Relaxed surfaces of ZnIn2GeN4 (I-42m)

Miller indices refer to the conventional cell with roughly a = 4.8 Å, c = 9.5 Å. A slab's termination, or an adsorbate's site, needn't be the most stable one. Unless it was free, the lattice is the bulk crystal's, which may come from another functional.

A (102) slab with O added as an adsorbate (10 Ge, 20 In, 40 N, 1 O and 10 Zn atoms, net moment 0.5 μB), relaxed in RPBE with the first 48 atoms held:
81
Lattice="9.7386 0 0 0 13.6482 0 0 0 21.4823" pbc="T T F"
N 3.565 6.725 5.856
N 8.434 6.725 5.856
N 3.6 10.379 6.054
N 8.47 10.379 6.054
N 3.429 13.432 6.076
N 8.299 13.432 6.076
N 3.792 3.388 6.153
N 8.662 3.388 6.153
Zn 2.688 5.042 6.25
Zn 7.557 5.042 6.25
In 2.606 8.527 6.184
In 7.475 8.527 6.184
In 2.57 1.708 6.253
In 7.439 1.708 6.253
Ge 2.621 11.835 6.438
Ge 7.49 11.835 6.438
In 4.811 6.763 7.647
In 9.68 6.763 7.647
Ge 4.823 3.352 7.728
Ge 9.693 3.352 7.728
N 1.08 4.888 7.672
N 5.949 4.888 7.672
N 1.22 11.813 7.682
N 6.089 11.813 7.682
N 1.082 1.795 7.811
N 5.951 1.795 7.811
Zn 4.843 10.125 7.824
Zn 9.713 10.125 7.824
In 4.854 13.588 7.782
In 9.724 13.588 7.782
N 1.244 8.501 7.923
N 6.113 8.501 7.923
N 3.711 3.297 9.331
N 8.58 3.297 9.331
In 2.396 5.049 9.389
In 7.266 5.049 9.389
Zn 2.428 1.612 9.491
Zn 7.298 1.612 9.491
N 3.523 6.898 9.5
N 8.393 6.898 9.5
Ge 2.376 8.436 9.491
Ge 7.245 8.436 9.491
N 3.523 9.975 9.482
N 8.393 9.975 9.482
In 2.396 11.824 9.593
In 7.266 11.824 9.593
N 3.711 13.576 9.651
N 8.58 13.576 9.651
Zn 9.702 6.747 11.141
N 6.131 8.338 11.056
N 1.258 8.39 11.059
N 1.084 1.43 11.173
N 5.935 1.417 11.193
In 4.859 3.286 11.195
In 9.718 3.284 11.199
Zn 4.802 6.754 11.18
In 4.92 10.097 11.173
Ge 9.68 13.535 11.248
N 1.217 5.059 11.302
N 6.081 5.071 11.312
In 9.66 10.1 11.336
N 1.055 11.981 11.296
N 5.947 11.99 11.318
Ge 4.801 13.514 11.261
Ge 2.61 5.024 12.552
Ge 7.487 5.04 12.551
In 2.564 1.525 12.742
In 7.427 1.519 12.749
In 7.462 8.339 12.83
Zn 7.564 11.834 12.755
Zn 2.474 11.942 12.813
N 3.755 13.448 12.831
N 8.663 13.489 12.83
N 3.44 3.439 12.912
N 8.296 3.441 12.906
N 3.555 6.507 12.946
N 8.477 6.496 12.928
In 2.314 8.211 12.992
N 8.425 10.142 13.126
O 4.227 9.846 13.217
N 2.906 10.172 13.623

A (102) slab with O added as an adsorbate (10 Ge, 20 In, 40 N, 1 O and 10 Zn atoms, net moment 1 μB), relaxed in RPBE with the first 48 atoms held:
81
Lattice="9.7386 0 0 0 13.6482 0 0 0 21.4823" pbc="T T F"
N 3.565 6.725 5.856
N 8.434 6.725 5.856
N 3.6 10.379 6.054
N 8.47 10.379 6.054
N 3.429 13.432 6.076
N 8.299 13.432 6.076
N 3.792 3.388 6.153
N 8.662 3.388 6.153
Zn 2.688 5.042 6.25
Zn 7.557 5.042 6.25
In 2.606 8.527 6.184
In 7.475 8.527 6.184
In 2.57 1.708 6.253
In 7.439 1.708 6.253
Ge 2.621 11.835 6.438
Ge 7.49 11.835 6.438
In 4.811 6.763 7.647
In 9.68 6.763 7.647
Ge 4.823 3.352 7.728
Ge 9.693 3.352 7.728
N 1.08 4.888 7.672
N 5.949 4.888 7.672
N 1.22 11.813 7.682
N 6.089 11.813 7.682
N 1.082 1.795 7.811
N 5.951 1.795 7.811
Zn 4.843 10.125 7.824
Zn 9.713 10.125 7.824
In 4.854 13.588 7.782
In 9.724 13.588 7.782
N 1.244 8.501 7.923
N 6.113 8.501 7.923
N 3.711 3.297 9.331
N 8.58 3.297 9.331
In 2.396 5.049 9.389
In 7.266 5.049 9.389
Zn 2.428 1.612 9.491
Zn 7.298 1.612 9.491
N 3.523 6.898 9.5
N 8.393 6.898 9.5
Ge 2.376 8.436 9.491
Ge 7.245 8.436 9.491
N 3.523 9.975 9.482
N 8.393 9.975 9.482
In 2.396 11.824 9.593
In 7.266 11.824 9.593
N 3.711 13.576 9.651
N 8.58 13.576 9.651
Zn 9.689 6.732 11.141
N 1.239 8.382 11.061
N 6.111 8.367 11.069
N 1.08 1.435 11.172
N 5.977 1.43 11.163
In 4.882 3.288 11.181
In 9.709 3.293 11.199
Zn 4.833 6.749 11.155
Ge 4.828 13.548 11.243
Ge 9.662 13.552 11.25
N 1.233 5.051 11.312
N 6.106 5.07 11.307
In 4.826 10.096 11.285
In 9.645 10.09 11.345
N 1.051 11.983 11.315
N 5.928 11.982 11.333
Ge 2.657 5.007 12.531
Ge 7.497 5.04 12.563
In 2.548 1.603 12.747
Zn 7.554 11.836 12.749
Zn 2.425 12.267 12.714
In 7.423 1.529 12.768
In 7.46 8.335 12.824
N 8.658 13.493 12.833
N 3.831 13.59 12.84
N 3.497 3.448 12.93
N 8.309 3.443 12.928
N 3.641 6.462 12.897
N 8.49 6.5 12.932
In 2.285 8.07 12.963
N 8.418 10.144 13.139
N 3.53 9.85 13.243
O 3.21 10.856 13.989

A (102) slab with O added as an adsorbate (10 Ge, 20 In, 40 N, 1 O and 10 Zn atoms, net moment 2 μB), relaxed in RPBE with the first 48 atoms held:
81
Lattice="9.7386 0 0 0 13.6482 0 0 0 21.4823" pbc="T T F"
N 3.565 6.725 5.856
N 8.434 6.725 5.856
N 3.6 10.379 6.054
N 8.47 10.379 6.054
N 3.429 13.432 6.076
N 8.299 13.432 6.076
N 3.792 3.388 6.153
N 8.662 3.388 6.153
Zn 2.688 5.042 6.25
Zn 7.557 5.042 6.25
In 2.606 8.527 6.184
In 7.475 8.527 6.184
In 2.57 1.708 6.253
In 7.439 1.708 6.253
Ge 2.621 11.835 6.438
Ge 7.49 11.835 6.438
In 4.811 6.763 7.647
In 9.68 6.763 7.647
Ge 4.823 3.352 7.728
Ge 9.693 3.352 7.728
N 1.08 4.888 7.672
N 5.949 4.888 7.672
N 1.22 11.813 7.682
N 6.089 11.813 7.682
N 1.082 1.795 7.811
N 5.951 1.795 7.811
Zn 4.843 10.125 7.824
Zn 9.713 10.125 7.824
In 4.854 13.588 7.782
In 9.724 13.588 7.782
N 1.244 8.501 7.923
N 6.113 8.501 7.923
N 3.711 3.297 9.331
N 8.58 3.297 9.331
In 2.396 5.049 9.389
In 7.266 5.049 9.389
Zn 2.428 1.612 9.491
Zn 7.298 1.612 9.491
N 3.523 6.898 9.5
N 8.393 6.898 9.5
Ge 2.376 8.436 9.491
Ge 7.245 8.436 9.491
N 3.523 9.975 9.482
N 8.393 9.975 9.482
In 2.396 11.824 9.593
In 7.266 11.824 9.593
N 3.711 13.576 9.651
N 8.58 13.576 9.651
Zn 5.03 6.733 11.019
N 6.155 8.4 11.05
Zn 9.701 6.696 11.148
N 1.243 8.376 11.072
N 1.099 1.42 11.183
N 5.887 1.445 11.204
In 0.009 3.289 11.192
N 1.213 5.063 11.243
In 4.752 3.332 11.273
N 6.147 4.985 11.269
In 4.778 10.054 11.309
In 9.663 10.091 11.333
N 1.053 11.972 11.292
N 5.903 11.951 11.324
Ge 4.792 13.519 11.274
Ge 9.692 13.537 11.256
N 3.689 6.49 12.356
Ge 7.509 4.99 12.542
In 7.422 1.524 12.712
Ge 2.417 5.155 12.749
Zn 7.542 11.83 12.716
Zn 2.579 11.87 12.706
In 2.555 1.574 12.805
In 7.5 8.326 12.82
N 3.726 13.466 12.839
N 8.638 13.48 12.808
N 8.332 3.411 12.929
N 8.438 6.473 12.912
N 3.232 10.021 12.913
N 3.335 3.521 12.977
In 2.36 8.044 12.999
N 8.414 10.149 13.129
O 1.686 6.244 14.022

A (102) slab with O added as an adsorbate (10 Ge, 20 In, 40 N, 1 O and 10 Zn atoms), relaxed in RPBE with the first 48 atoms held:
81
Lattice="9.7386 0 0 0 13.6482 0 0 0 21.4823" pbc="T T F"
N 3.565 6.725 5.856
N 8.434 6.725 5.856
N 3.6 10.379 6.054
N 8.47 10.379 6.054
N 3.429 13.432 6.076
N 8.299 13.432 6.076
N 3.792 3.388 6.153
N 8.662 3.388 6.153
Zn 2.688 5.042 6.25
Zn 7.557 5.042 6.25
In 2.606 8.527 6.184
In 7.475 8.527 6.184
In 2.57 1.708 6.253
In 7.439 1.708 6.253
Ge 2.621 11.835 6.438
Ge 7.49 11.835 6.438
In 4.811 6.763 7.647
In 9.68 6.763 7.647
Ge 4.823 3.352 7.728
Ge 9.693 3.352 7.728
N 1.08 4.888 7.672
N 5.949 4.888 7.672
N 1.22 11.813 7.682
N 6.089 11.813 7.682
N 1.082 1.795 7.811
N 5.951 1.795 7.811
Zn 4.843 10.125 7.824
Zn 9.713 10.125 7.824
In 4.854 13.588 7.782
In 9.724 13.588 7.782
N 1.244 8.501 7.923
N 6.113 8.501 7.923
N 3.711 3.297 9.331
N 8.58 3.297 9.331
In 2.396 5.049 9.389
In 7.266 5.049 9.389
Zn 2.428 1.612 9.491
Zn 7.298 1.612 9.491
N 3.523 6.898 9.5
N 8.393 6.898 9.5
Ge 2.376 8.436 9.491
Ge 7.245 8.436 9.491
N 3.523 9.975 9.482
N 8.393 9.975 9.482
In 2.396 11.824 9.593
In 7.266 11.824 9.593
N 3.711 13.576 9.651
N 8.58 13.576 9.651
N 6.003 1.465 11.074
N 1.239 8.376 11.058
N 6.11 8.386 11.061
N 1.104 1.422 11.18
In 4.825 3.273 11.227
In 9.703 3.276 11.212
Zn 9.703 6.744 11.158
Zn 4.848 6.754 11.157
Ge 4.894 13.567 11.2
N 1.205 5.066 11.298
N 6.074 5.056 11.298
In 4.803 10.127 11.331
In 9.656 10.096 11.319
N 1.058 11.988 11.305
N 5.95 11.987 11.298
Ge 9.673 13.54 11.267
Ge 7.473 5.026 12.545
Ge 2.601 5.093 12.548
Zn 7.56 11.835 12.743
In 7.342 1.5 12.771
In 2.469 1.643 12.834
In 7.471 8.338 12.804
In 2.605 8.371 12.79
Zn 2.416 11.691 12.821
N 8.632 13.501 12.827
N 4.261 0.412 12.916
N 8.263 3.419 12.906
N 3.602 6.537 12.921
N 8.459 6.483 12.925
N 3.419 3.522 12.954
N 8.431 10.145 13.121
N 3.565 10.178 13.125
O 3.052 13.387 13.657

A (102) slab with O added as an adsorbate (10 Ge, 20 In, 40 N, 1 O and 10 Zn atoms, net moment 2 μB), relaxed in RPBE with the first 48 atoms held:
81
Lattice="9.7386 0 0 0 13.6482 0 0 0 21.4823" pbc="T T F"
N 3.565 6.725 5.856
N 8.434 6.725 5.856
N 3.6 10.379 6.054
N 8.47 10.379 6.054
N 3.429 13.432 6.076
N 8.299 13.432 6.076
N 3.792 3.388 6.153
N 8.662 3.388 6.153
Zn 2.688 5.042 6.25
Zn 7.557 5.042 6.25
In 2.606 8.527 6.184
In 7.475 8.527 6.184
In 2.57 1.708 6.253
In 7.439 1.708 6.253
Ge 2.621 11.835 6.438
Ge 7.49 11.835 6.438
In 4.811 6.763 7.647
In 9.68 6.763 7.647
Ge 4.823 3.352 7.728
Ge 9.693 3.352 7.728
N 1.08 4.888 7.672
N 5.949 4.888 7.672
N 1.22 11.813 7.682
N 6.089 11.813 7.682
N 1.082 1.795 7.811
N 5.951 1.795 7.811
Zn 4.843 10.125 7.824
Zn 9.713 10.125 7.824
In 4.854 13.588 7.782
In 9.724 13.588 7.782
N 1.244 8.501 7.923
N 6.113 8.501 7.923
N 3.711 3.297 9.331
N 8.58 3.297 9.331
In 2.396 5.049 9.389
In 7.266 5.049 9.389
Zn 2.428 1.612 9.491
Zn 7.298 1.612 9.491
N 3.523 6.898 9.5
N 8.393 6.898 9.5
Ge 2.376 8.436 9.491
Ge 7.245 8.436 9.491
N 3.523 9.975 9.482
N 8.393 9.975 9.482
In 2.396 11.824 9.593
In 7.266 11.824 9.593
N 3.711 13.576 9.651
N 8.58 13.576 9.651
N 5.978 1.381 11.145
In 4.928 3.255 11.09
N 6.088 8.346 11.072
N 1.236 8.384 11.058
N 1.133 1.437 11.179
Zn 4.756 6.699 11.225
Zn 9.737 6.679 11.154
Ge 9.713 13.571 11.25
In 0.022 3.3 11.273
N 1.281 5.053 11.253
N 6.071 5.094 11.277
In 4.825 10.094 11.275
In 9.666 10.116 11.338
N 1.061 11.988 11.294
N 5.914 11.979 11.33
Ge 4.788 13.54 11.272
Ge 7.449 5.039 12.542
In 7.424 1.504 12.74
Ge 2.501 4.829 12.749
Zn 7.562 11.84 12.719
Zn 2.599 11.972 12.689
In 2.513 8.174 12.832
In 7.486 8.324 12.785
N 8.669 13.484 12.819
N 3.731 13.564 12.845
In 2.533 1.692 12.896
N 8.214 3.436 12.876
N 3.791 3.467 12.858
N 8.468 6.476 12.909
N 3.284 10.14 12.873
N 3.497 6.383 13.057
N 8.415 10.142 13.121
O 1.482 3.525 13.651

A (102) slab with CO added as an adsorbate (1 C, 10 Ge, 20 In, 40 N, 1 O and 10 Zn atoms), relaxed in RPBE with the first 48 atoms held:
82
Lattice="9.7386 0 0 0 13.6482 0 0 0 21.4823" pbc="T T F"
N 3.565 6.725 5.856
N 8.434 6.725 5.856
N 3.6 10.379 6.054
N 8.47 10.379 6.054
N 3.429 13.432 6.076
N 8.299 13.432 6.076
N 3.792 3.388 6.153
N 8.662 3.388 6.153
Zn 2.688 5.042 6.25
Zn 7.557 5.042 6.25
In 2.606 8.527 6.184
In 7.475 8.527 6.184
In 2.57 1.708 6.253
In 7.439 1.708 6.253
Ge 2.621 11.835 6.438
Ge 7.49 11.835 6.438
In 4.811 6.763 7.647
In 9.68 6.763 7.647
Ge 4.823 3.352 7.728
Ge 9.693 3.352 7.728
N 1.08 4.888 7.672
N 5.949 4.888 7.672
N 1.22 11.813 7.682
N 6.089 11.813 7.682
N 1.082 1.795 7.811
N 5.951 1.795 7.811
Zn 4.843 10.125 7.824
Zn 9.713 10.125 7.824
In 4.854 13.588 7.782
In 9.724 13.588 7.782
N 1.244 8.501 7.923
N 6.113 8.501 7.923
N 3.711 3.297 9.331
N 8.58 3.297 9.331
In 2.396 5.049 9.389
In 7.266 5.049 9.389
Zn 2.428 1.612 9.491
Zn 7.298 1.612 9.491
N 3.523 6.898 9.5
N 8.393 6.898 9.5
Ge 2.376 8.436 9.491
Ge 7.245 8.436 9.491
N 3.523 9.975 9.482
N 8.393 9.975 9.482
In 2.396 11.824 9.593
In 7.266 11.824 9.593
N 3.711 13.576 9.651
N 8.58 13.576 9.651
N 1.165 1.461 11.039
N 1.238 8.385 11.068
N 6.117 8.365 11.067
Ge 0.089 13.584 11.115
N 5.967 1.413 11.194
In 9.721 3.258 11.197
Zn 4.83 6.712 11.167
Zn 9.721 6.736 11.153
In 4.775 3.238 11.251
N 6.052 5.033 11.297
N 1.201 5.054 11.292
In 4.763 10.06 11.309
In 9.686 10.131 11.334
N 1.083 11.992 11.299
N 5.905 11.995 11.305
Ge 4.764 13.567 11.284
Ge 7.47 5.037 12.52
Ge 2.588 4.969 12.562
Zn 7.201 11.497 12.676
N 8.972 0.196 12.834
In 2.604 8.289 12.812
In 7.486 8.324 12.8
Zn 2.772 11.828 12.794
N 3.752 13.526 12.83
In 7.262 1.572 12.926
N 3.305 3.332 12.898
N 8.268 3.441 12.861
N 3.582 6.433 12.927
N 8.468 6.484 12.92
In 2.264 1.402 12.993
N 3.568 10.101 13.124
N 8.439 10.166 13.163
C 0.033 0.674 13.834
O 9.376 1.059 14.931

A (102) slab with CO added as an adsorbate (1 C, 10 Ge, 20 In, 40 N, 1 O and 10 Zn atoms), relaxed in RPBE with the first 48 atoms held:
82
Lattice="9.7386 0 0 0 13.6482 0 0 0 21.4823" pbc="T T F"
N 3.565 6.725 5.856
N 8.434 6.725 5.856
N 3.6 10.379 6.054
N 8.47 10.379 6.054
N 3.429 13.432 6.076
N 8.299 13.432 6.076
N 3.792 3.388 6.153
N 8.662 3.388 6.153
Zn 2.688 5.042 6.25
Zn 7.557 5.042 6.25
In 2.606 8.527 6.184
In 7.475 8.527 6.184
In 2.57 1.708 6.253
In 7.439 1.708 6.253
Ge 2.621 11.835 6.438
Ge 7.49 11.835 6.438
In 4.811 6.763 7.647
In 9.68 6.763 7.647
Ge 4.823 3.352 7.728
Ge 9.693 3.352 7.728
N 1.08 4.888 7.672
N 5.949 4.888 7.672
N 1.22 11.813 7.682
N 6.089 11.813 7.682
N 1.082 1.795 7.811
N 5.951 1.795 7.811
Zn 4.843 10.125 7.824
Zn 9.713 10.125 7.824
In 4.854 13.588 7.782
In 9.724 13.588 7.782
N 1.244 8.501 7.923
N 6.113 8.501 7.923
N 3.711 3.297 9.331
N 8.58 3.297 9.331
In 2.396 5.049 9.389
In 7.266 5.049 9.389
Zn 2.428 1.612 9.491
Zn 7.298 1.612 9.491
N 3.523 6.898 9.5
N 8.393 6.898 9.5
Ge 2.376 8.436 9.491
Ge 7.245 8.436 9.491
N 3.523 9.975 9.482
N 8.393 9.975 9.482
In 2.396 11.824 9.593
In 7.266 11.824 9.593
N 3.711 13.576 9.651
N 8.58 13.576 9.651
N 6.117 8.35 11.028
Ge 9.69 0.004 11.088
N 1.105 1.471 11.145
Zn 4.847 6.712 11.147
N 1.287 8.37 11.098
N 6.069 1.4 11.184
In 4.928 3.232 11.184
Zn 9.71 6.718 11.199
Ge 4.901 13.569 11.249
In 9.635 3.28 11.262
N 1.21 5.034 11.3
N 6.085 5.062 11.287
In 9.606 9.98 11.331
In 4.857 10.089 11.289
N 5.997 11.997 11.332
N 0.955 12.015 11.379
Ge 2.627 4.999 12.523
Ge 7.496 5.008 12.543
In 2.597 1.482 12.742
Zn 7.491 11.783 12.744
In 2.681 8.333 12.836
In 7.391 8.304 12.834
C 0.604 12.316 12.809
N 9.199 13.102 12.844
N 3.914 13.521 12.849
N 3.446 3.403 12.871
N 8.197 3.375 12.87
N 3.615 6.449 12.912
N 8.445 6.493 12.939
N 8.381 10.103 13.108
N 3.933 9.942 13.232
Zn 3.336 11.742 13.315
In 7.009 1.54 13.462
O 1.28 11.932 13.788

A (102) slab with CO added as an adsorbate (1 C, 10 Ge, 20 In, 40 N, 1 O and 10 Zn atoms), relaxed in RPBE with the first 48 atoms held:
82
Lattice="9.7386 0 0 0 13.6482 0 0 0 21.4823" pbc="T T F"
N 3.565 6.725 5.856
N 8.434 6.725 5.856
N 3.6 10.379 6.054
N 8.47 10.379 6.054
N 3.429 13.432 6.076
N 8.299 13.432 6.076
N 3.792 3.388 6.153
N 8.662 3.388 6.153
Zn 2.688 5.042 6.25
Zn 7.557 5.042 6.25
In 2.606 8.527 6.184
In 7.475 8.527 6.184
In 2.57 1.708 6.253
In 7.439 1.708 6.253
Ge 2.621 11.835 6.438
Ge 7.49 11.835 6.438
In 4.811 6.763 7.647
In 9.68 6.763 7.647
Ge 4.823 3.352 7.728
Ge 9.693 3.352 7.728
N 1.08 4.888 7.672
N 5.949 4.888 7.672
N 1.22 11.813 7.682
N 6.089 11.813 7.682
N 1.082 1.795 7.811
N 5.951 1.795 7.811
Zn 4.843 10.125 7.824
Zn 9.713 10.125 7.824
In 4.854 13.588 7.782
In 9.724 13.588 7.782
N 1.244 8.501 7.923
N 6.113 8.501 7.923
N 3.711 3.297 9.331
N 8.58 3.297 9.331
In 2.396 5.049 9.389
In 7.266 5.049 9.389
Zn 2.428 1.612 9.491
Zn 7.298 1.612 9.491
N 3.523 6.898 9.5
N 8.393 6.898 9.5
Ge 2.376 8.436 9.491
Ge 7.245 8.436 9.491
N 3.523 9.975 9.482
N 8.393 9.975 9.482
In 2.396 11.824 9.593
In 7.266 11.824 9.593
N 3.711 13.576 9.651
N 8.58 13.576 9.651
In 4.881 3.234 11.148
Zn 9.693 6.764 11.14
N 1.238 8.39 11.061
N 6.118 8.372 11.055
N 1.113 1.414 11.188
N 5.965 1.397 11.176
In 0.014 3.289 11.216
Zn 4.815 6.767 11.173
Ge 4.816 13.507 11.249
Ge 9.694 13.527 11.23
N 1.217 5.104 11.273
N 6.051 5.054 11.296
In 4.831 10.112 11.33
In 9.663 10.113 11.328
N 1.077 11.982 11.305
N 5.966 11.986 11.307
Ge 7.468 5.037 12.525
In 7.456 1.507 12.73
N 3.425 3.608 12.742
Ge 2.471 5.301 12.654
Zn 2.689 11.788 12.704
Zn 7.569 11.834 12.739
In 7.468 8.348 12.805
In 2.574 8.462 12.818
N 3.835 13.415 12.836
N 8.696 13.485 12.832
N 8.273 3.44 12.867
N 8.45 6.491 12.911
N 3.604 6.649 12.944
In 2.333 1.162 12.991
N 8.438 10.146 13.132
N 3.631 10.185 13.153
C 2.578 3.201 13.679
O 1.78 4.109 14.172

A (102) slab with CO added as an adsorbate (1 C, 10 Ge, 20 In, 40 N, 1 O and 10 Zn atoms), relaxed in RPBE with the first 48 atoms held:
82
Lattice="9.7386 0 0 0 13.6482 0 0 0 21.4823" pbc="T T F"
N 3.565 6.725 5.856
N 8.434 6.725 5.856
N 3.6 10.379 6.054
N 8.47 10.379 6.054
N 3.429 13.432 6.076
N 8.299 13.432 6.076
N 3.792 3.388 6.153
N 8.662 3.388 6.153
Zn 2.688 5.042 6.25
Zn 7.557 5.042 6.25
In 2.606 8.527 6.184
In 7.475 8.527 6.184
In 2.57 1.708 6.253
In 7.439 1.708 6.253
Ge 2.621 11.835 6.438
Ge 7.49 11.835 6.438
In 4.811 6.763 7.647
In 9.68 6.763 7.647
Ge 4.823 3.352 7.728
Ge 9.693 3.352 7.728
N 1.08 4.888 7.672
N 5.949 4.888 7.672
N 1.22 11.813 7.682
N 6.089 11.813 7.682
N 1.082 1.795 7.811
N 5.951 1.795 7.811
Zn 4.843 10.125 7.824
Zn 9.713 10.125 7.824
In 4.854 13.588 7.782
In 9.724 13.588 7.782
N 1.244 8.501 7.923
N 6.113 8.501 7.923
N 3.711 3.297 9.331
N 8.58 3.297 9.331
In 2.396 5.049 9.389
In 7.266 5.049 9.389
Zn 2.428 1.612 9.491
Zn 7.298 1.612 9.491
N 3.523 6.898 9.5
N 8.393 6.898 9.5
Ge 2.376 8.436 9.491
Ge 7.245 8.436 9.491
N 3.523 9.975 9.482
N 8.393 9.975 9.482
In 2.396 11.824 9.593
In 7.266 11.824 9.593
N 3.711 13.576 9.651
N 8.58 13.576 9.651
N 1.226 8.368 11.046
N 5.979 1.443 11.127
Zn 4.866 6.753 11.149
N 6.124 8.378 11.052
N 1.108 1.443 11.203
In 4.831 3.27 11.214
In 9.721 3.297 11.174
Zn 9.691 6.746 11.152
Ge 4.87 13.546 11.196
N 6.092 5.047 11.294
N 1.219 5.084 11.298
In 4.803 10.098 11.326
In 9.65 10.092 11.314
N 1.073 11.958 11.311
N 5.933 11.987 11.322
Ge 9.707 13.529 11.272
Ge 7.487 5.039 12.542
Ge 2.643 5.12 12.517
In 7.445 1.533 12.718
Zn 7.576 11.828 12.747
N 3.886 0.284 12.768
In 2.579 8.296 12.771
In 7.459 8.343 12.813
N 8.642 13.488 12.818
N 8.313 3.447 12.901
N 3.474 3.572 12.921
N 3.656 6.53 12.915
N 8.464 6.496 12.93
Zn 2.428 11.487 12.895
In 2.304 1.856 12.989
N 3.621 10.022 13.128
N 8.436 10.14 13.124
C 3.103 13.216 13.581
O 2.334 0.22 14.418

A (102) slab with CO added as an adsorbate (1 C, 10 Ge, 20 In, 40 N, 1 O and 10 Zn atoms), relaxed in RPBE with the first 48 atoms held:
82
Lattice="9.7386 0 0 0 13.6482 0 0 0 21.4823" pbc="T T F"
N 3.565 6.725 5.856
N 8.434 6.725 5.856
N 3.6 10.379 6.054
N 8.47 10.379 6.054
N 3.429 13.432 6.076
N 8.299 13.432 6.076
N 3.792 3.388 6.153
N 8.662 3.388 6.153
Zn 2.688 5.042 6.25
Zn 7.557 5.042 6.25
In 2.606 8.527 6.184
In 7.475 8.527 6.184
In 2.57 1.708 6.253
In 7.439 1.708 6.253
Ge 2.621 11.835 6.438
Ge 7.49 11.835 6.438
In 4.811 6.763 7.647
In 9.68 6.763 7.647
Ge 4.823 3.352 7.728
Ge 9.693 3.352 7.728
N 1.08 4.888 7.672
N 5.949 4.888 7.672
N 1.22 11.813 7.682
N 6.089 11.813 7.682
N 1.082 1.795 7.811
N 5.951 1.795 7.811
Zn 4.843 10.125 7.824
Zn 9.713 10.125 7.824
In 4.854 13.588 7.782
In 9.724 13.588 7.782
N 1.244 8.501 7.923
N 6.113 8.501 7.923
N 3.711 3.297 9.331
N 8.58 3.297 9.331
In 2.396 5.049 9.389
In 7.266 5.049 9.389
Zn 2.428 1.612 9.491
Zn 7.298 1.612 9.491
N 3.523 6.898 9.5
N 8.393 6.898 9.5
Ge 2.376 8.436 9.491
Ge 7.245 8.436 9.491
N 3.523 9.975 9.482
N 8.393 9.975 9.482
In 2.396 11.824 9.593
In 7.266 11.824 9.593
N 3.711 13.576 9.651
N 8.58 13.576 9.651
Zn 0.007 6.761 11.131
N 6.12 8.349 11.083
N 1.288 8.396 11.067
N 1.09 1.425 11.177
N 5.955 1.429 11.175
In 4.869 3.304 11.19
In 9.73 3.295 11.197
Zn 4.765 6.778 11.219
In 4.886 10.084 11.176
Ge 4.822 13.539 11.249
N 1.237 5.051 11.302
N 6.101 5.075 11.301
In 9.671 10.047 11.343
N 1.042 11.965 11.302
N 5.928 11.982 11.319
Ge 9.675 13.544 11.251
Ge 7.497 5.033 12.544
Ge 2.674 5.071 12.525
Zn 2.506 12.102 12.623
In 7.436 1.535 12.743
In 2.572 1.591 12.748
Zn 7.571 11.841 12.74
In 7.499 8.312 12.838
N 3.8 13.531 12.846
N 8.657 13.493 12.825
N 8.315 3.439 12.915
N 3.474 3.469 12.92
N 8.5 6.477 12.931
N 3.55 6.581 12.881
N 8.4 10.147 13.115
N 3.622 10.339 13.134
In 1.952 8.079 13.325
C 4.226 10.389 14.21
O 4.778 10.399 15.254

A (102) slab (10 Ge, 20 In, 40 N and 10 Zn atoms), relaxed in RPBE with the first 48 atoms held:
80
Lattice="9.7386 0 0 0 13.6482 0 0 0 21.4823" pbc="T T F"
N 3.565 6.725 5.856
N 8.434 6.725 5.856
N 3.6 10.379 6.054
N 8.47 10.379 6.054
N 3.429 13.432 6.076
N 8.299 13.432 6.076
N 3.792 3.388 6.153
N 8.662 3.388 6.153
Zn 2.688 5.042 6.25
Zn 7.557 5.042 6.25
In 2.606 8.527 6.184
In 7.475 8.527 6.184
In 2.57 1.708 6.253
In 7.439 1.708 6.253
Ge 2.621 11.835 6.438
Ge 7.49 11.835 6.438
In 4.811 6.763 7.647
In 9.68 6.763 7.647
Ge 4.823 3.352 7.728
Ge 9.693 3.352 7.728
N 1.08 4.888 7.672
N 5.949 4.888 7.672
N 1.22 11.813 7.682
N 6.089 11.813 7.682
N 1.082 1.795 7.811
N 5.951 1.795 7.811
Zn 4.843 10.125 7.824
Zn 9.713 10.125 7.824
In 4.854 13.588 7.782
In 9.724 13.588 7.782
N 1.244 8.501 7.923
N 6.113 8.501 7.923
N 3.711 3.297 9.331
N 8.58 3.297 9.331
In 2.396 5.049 9.389
In 7.266 5.049 9.389
Zn 2.428 1.612 9.491
Zn 7.298 1.612 9.491
N 3.523 6.898 9.5
N 8.393 6.898 9.5
Ge 2.376 8.436 9.491
Ge 7.245 8.436 9.491
N 3.523 9.975 9.482
N 8.393 9.975 9.482
In 2.396 11.824 9.593
In 7.266 11.824 9.593
N 3.711 13.576 9.651
N 8.58 13.576 9.651
N 1.243 8.371 11.059
N 6.113 8.371 11.059
N 1.083 1.428 11.171
N 5.951 1.428 11.168
In 4.855 3.283 11.199
In 9.724 3.284 11.2
Zn 4.844 6.747 11.158
Zn 9.713 6.745 11.159
N 1.222 5.059 11.301
N 6.088 5.059 11.299
In 4.809 10.107 11.336
In 9.679 10.109 11.337
N 1.08 11.983 11.31
N 5.949 11.981 11.31
Ge 4.824 13.519 11.254
Ge 9.695 13.521 11.253
Ge 2.623 5.035 12.544
Ge 7.486 5.035 12.547
In 2.57 1.514 12.729
In 7.439 1.512 12.727
Zn 2.689 11.829 12.731
Zn 7.559 11.828 12.732
In 2.605 8.341 12.798
In 7.475 8.341 12.797
N 3.793 13.482 12.828
N 8.665 13.481 12.828
N 3.43 3.438 12.906
N 8.296 3.437 12.904
N 3.603 6.491 12.928
N 8.47 6.489 12.926
N 3.56 10.145 13.125
N 8.431 10.144 13.128
